Relaxed structures: Pnma YCuS2(100) on Fd-3m C(111)

2 cells of YCuS2(100) on 9 of C(111), with [011] along [10-1]; the film is strained by +5.0% and −4.0% in the plane and −0.9% along its normal. The learned potential PET-MAD placed the film on the substrate, for up to three pairs of terminations. DFT then relaxed up to 6 Å on each side of the interface, with the rest of the substrate held and the rest of the film rigid, and the same atoms of each slab alone.

The interface (126 C, 12 Cu, 9 H, 24 S and 12 Y atoms), relaxed in r2SCAN+rVV10:
183
Lattice="7.5494 0 0 -3.7747 6.5379 0 0 0 48" pbc="T T F"
H 1.26 0.726 6.86
H 3.776 0.726 6.86
H 6.293 0.726 6.86
H 0.002 2.905 6.86
H 2.518 2.905 6.86
H 5.035 2.905 6.86
H -1.257 5.085 6.86
H 1.26 5.085 6.86
H 3.776 5.085 6.86
C 1.259 0.726 7.96
C 3.775 0.726 7.96
C 6.292 0.726 7.96
C 0 2.905 7.96
C 2.517 2.905 7.96
C 5.033 2.905 7.96
C -1.258 5.085 7.96
C 1.259 5.085 7.96
C 3.775 5.085 7.96
C 0.001 1.452 8.444
C 2.517 1.452 8.444
C 5.034 1.452 8.444
C -1.258 3.631 8.444
C 1.259 3.631 8.444
C 3.775 3.631 8.444
C -2.516 5.811 8.444
C 0.001 5.811 8.444
C 2.517 5.811 8.444
C 0 1.452 9.986
C 2.517 1.452 9.986
C 5.033 1.452 9.986
C -1.258 3.632 9.986
C 1.258 3.632 9.986
C 3.775 3.632 9.986
C -2.516 5.811 9.986
C 0 5.811 9.986
C 2.517 5.811 9.986
C 0 0 10.498
C 2.517 0 10.498
C 5.033 0 10.498
C -1.258 2.179 10.498
C 1.259 2.179 10.498
C 3.775 2.179 10.498
C -2.516 4.358 10.498
C 0 4.358 10.498
C 2.517 4.358 10.498
C 0 0 12.036
C 2.517 0 12.036
C 5.033 0 12.036
C -1.258 2.179 12.036
C 1.258 2.179 12.036
C 3.775 2.179 12.036
C -2.517 4.359 12.036
C 0 4.359 12.036
C 2.516 4.359 12.036
C 1.258 0.726 12.55
C 3.775 0.726 12.55
C 6.291 0.726 12.55
C 0 2.906 12.55
C 2.516 2.906 12.55
C 5.033 2.906 12.55
C -1.258 5.085 12.55
C 1.258 5.085 12.55
C 3.775 5.085 12.55
C 1.258 0.726 14.091
C 3.775 0.726 14.091
C 6.291 0.726 14.091
C 0 2.906 14.091
C 2.516 2.906 14.091
C 5.033 2.906 14.091
C -1.258 5.085 14.091
C 1.258 5.085 14.091
C 3.775 5.085 14.091
C 0 1.453 14.604
C 2.517 1.453 14.604
C 5.033 1.453 14.604
C -1.258 3.632 14.604
C 1.258 3.632 14.604
C 3.775 3.632 14.604
C -2.517 5.811 14.604
C 0 5.811 14.604
C 2.517 5.811 14.604
C 0 1.453 16.145
C 2.517 1.453 16.145
C 5.033 1.453 16.145
C -1.258 3.632 16.145
C 1.258 3.632 16.145
C 3.775 3.632 16.145
C -2.517 5.811 16.145
C 0 5.811 16.145
C 2.517 5.811 16.145
C 0 0 16.659
C 2.517 0 16.659
C 5.033 0 16.659
C -1.258 2.179 16.659
C 1.258 2.179 16.659
C 3.775 2.179 16.659
C -2.517 4.359 16.659
C 0 4.359 16.659
C 2.516 4.359 16.659
C 2.514 0.002 18.208
C 5.037 0.001 18.222
C 1.258 2.179 18.208
C 3.771 2.177 18.225
C 6.288 2.177 18.203
C 0 4.361 18.197
C 2.52 4.359 18.222
C 5.029 4.357 18.203
C 3.772 6.536 18.208
C 1.25 0.723 18.72
C 3.771 0.721 18.692
C 6.3 0.731 18.731
C -0.003 2.908 18.688
C 2.511 2.903 18.695
C 5.035 2.907 18.706
C -1.261 5.084 18.689
C 1.257 5.084 18.684
C 3.782 5.089 18.731
C 1.282 0.742 20.313
C 6.298 0.733 20.301
C 0.018 2.935 20.257
C 5.039 2.909 20.31
C -1.225 5.083 20.258
C 3.787 5.088 20.301
C 3.792 0.738 20.407
C 2.536 2.915 20.408
C 1.285 5.102 20.413
C 1.278 3.648 20.621
C 0.022 5.821 20.622
C 2.534 1.463 20.669
C -1.244 3.639 20.685
C 0.012 1.494 20.767
C 5.059 1.461 20.787
C 3.794 3.65 20.787
C -2.473 5.803 20.768
C 2.554 5.831 20.821
S -0.101 1.754 22.596
S -2.306 5.573 22.596
Y 4.942 2.853 22.844
Y 2.638 5.881 23.234
S 4.404 0.474 24.544
S 2.614 3.577 24.544
Cu 0.583 2.488 24.747
Cu -1.329 5.799 24.748
S -1.278 3.621 25.439
S 0.586 0.339 25.614
Cu 0.853 4.851 25.711
Cu 2.686 1.551 25.782
Y 5.858 1.21 26.836
Y 3.977 4.468 26.836
S 3.52 2.032 27.794
S 1.633 5.301 27.794
S -0.254 2.031 28.991
S -2.141 5.3 28.991
Y 2.092 1.203 29.922
Y 0.205 4.471 29.922
Cu 6.498 1.578 31.09
Cu 4.611 4.847 31.09
S 4.4 0.372 31.196
S 2.513 3.641 31.196
S 0.653 0.379 32.231
S -1.234 3.648 32.231
Cu 4.215 2.443 32.335
Cu 2.327 5.712 32.335
Y 1.077 2.817 33.501
Y -0.81 6.086 33.501
S 3.424 1.987 34.436
S 1.536 5.256 34.436
S -0.351 1.99 35.633
S -2.239 5.259 35.633
Y 4.864 2.821 36.551
Y 2.976 6.09 36.551
S 4.349 0.345 37.736
S 2.462 3.614 37.736
Cu 0.384 2.421 37.77
Cu -1.503 5.69 37.77
S 0.585 0.353 38.907
S -1.302 3.622 38.907
Cu 2.676 1.57 39.004
Cu 0.788 4.839 39.004
Y 5.613 1.074 39.972
Y 3.726 4.343 39.972
S 3.504 2.035 41.078
S 1.617 5.304 41.078

The strained slab of Pnma YCuS2(100) alone (12 Cu, 24 S and 12 Y atoms), relaxed in r2SCAN+rVV10:
48
Lattice="7.5494 0 0 -3.7747 6.5379 0 0 0 32" pbc="T T F"
S -0.211 2.058 6.648
S -2.098 5.327 6.649
Y 5.203 3.004 7.73
Y 3.315 6.273 7.73
Cu 0.598 2.529 8.73
Cu -1.289 5.795 8.731
S 4.561 0.455 8.782
S 2.674 3.724 8.782
S 0.799 0.462 9.981
Cu 2.881 1.665 9.953
S -1.087 3.731 9.981
Cu 0.997 4.937 9.951
Y 5.944 1.253 11.159
Y 4.057 4.522 11.159
S 3.611 2.085 12.084
S 1.724 5.354 12.084
S -0.163 2.084 13.282
S -2.05 5.353 13.282
Y 2.183 1.256 14.213
Y 0.296 4.524 14.213
Cu 6.589 1.631 15.38
Cu 4.702 4.9 15.38
S 4.491 0.424 15.487
S 2.604 3.693 15.487
S 0.744 0.432 16.521
S -1.143 3.701 16.521
Cu 4.306 2.496 16.625
Cu 2.418 5.765 16.625
Y 1.169 2.87 17.792
Y -0.719 6.139 17.792
S 3.514 2.04 18.726
S 1.627 5.309 18.726
S -0.26 2.043 19.923
S -2.148 5.312 19.923
Y 4.955 2.874 20.841
Y 3.067 6.143 20.841
S 4.44 0.398 22.027
S 2.553 3.667 22.027
Cu 0.475 2.474 22.06
Cu -1.412 5.743 22.06
S 0.676 0.406 23.197
S -1.211 3.675 23.197
Cu 2.767 1.623 23.294
Cu 0.879 4.892 23.294
Y 5.704 1.127 24.262
Y 3.817 4.396 24.262
S 3.595 2.088 25.369
S 1.708 5.357 25.369
